Crystal record: Cu3GeO4 (I-42m)

The starting structure is a guess, made by putting other elements into a known structure and scaling its cell.

r2SCAN: meta-GGA DFT (our DFT code), gave the structure
PBEsol: plane-wave DFT (our DFT code), relaxed for itself
RPA@r2SCAN: random-phase approximation (VASP), at the r2SCAN geometry

Computing times, on virtual CPUs of a shared AMD EPYC server
Method | k-points | One run
r2SCAN (our DFT code) | 11×11×11 | 2.9 min on 1 CPU
r2SCAN (VASP) | 11×11×11 | not given
PBEsol (our DFT code) | 11×11×11 | 2.1 min on 1 CPU
TM (VASP) | 11×11×11 | not given
r2SCAN+rVV10 (our DFT code) | 11×11×11 | 60 s on 2 CPUs
HSE06 (our DFT code) | 9×9×9 | 69 s on 16 CPUs
HSEsol (our DFT code) | 6×6×6 | 48 s on 6 CPUs
RPA@r2SCAN (VASP) | n/a | not given
One run is the wall time to compute the 8-atom cell from scratch, at fixed geometry with those k-points, plus any analysis of its bands, orbitals and charges, which differs between methods. The RPA's time for a cell covers about twenty starts of its program, on the primitive cell and several k-meshes, which count as one run.

A machine-learned potential finds that this structure, once disturbed, distorts and gains at least 16 meV per atom. r2SCAN tends to overstate a metal's moments. r2SCAN often misses the gap of magnetic compounds like this one. The RPA's numerical error is about 5 meV per atom in a crystal with a clear gap and 15 in one without (40 in a magnetic metal), or at times three times that, so it doesn't resolve smaller differences. The density of states is a broadened average over interpolated bands, and can be 20% or more from the value at the Fermi level itself. The spins were started parallel, and another order may lie lower.

The crystal is tetragonal (I-42m). Its primitive cell in extended XYZ format, in Å:
8
Lattice="-2.2714 2.2714 4.5184 2.2714 -2.2714 4.5184 2.2714 2.2714 -4.5184" pbc="T T T"
O 1.026 -1.026 3.506
O 1.245 1.245 1.012
O -1.026 1.026 3.506
O 1.026 1.026 5.531
Cu 0 0 0
Cu 2.271 0 2.259
Cu 0 2.271 2.259
Ge 0 0 4.518

At 0 K, the machine-learned potential SevenNet-0 finds it unstable, with imaginary vibration at the zone centre (down to 31i cm⁻¹).

Property | Method and value
Formation energy (eV/atom) | r2SCAN gives −0.929, PBEsol gives −0.822, RPA@r2SCAN gives −1.002
Spin moment per atom (μB) | r2SCAN gives 0.13, PBEsol gives 0.12
Volume per atom (Å³) | r2SCAN gives 11.66, PBEsol gives 11.52
Density of states at E_F (states/eV per atom) | r2SCAN gives 0.58, PBEsol gives 0.67

It has no band gap in r2SCAN, and the states at the Fermi level are mainly Cu d. PBEsol+DMFT in the program w2dynamics has no result, as it moved more charge than its fixed density allows.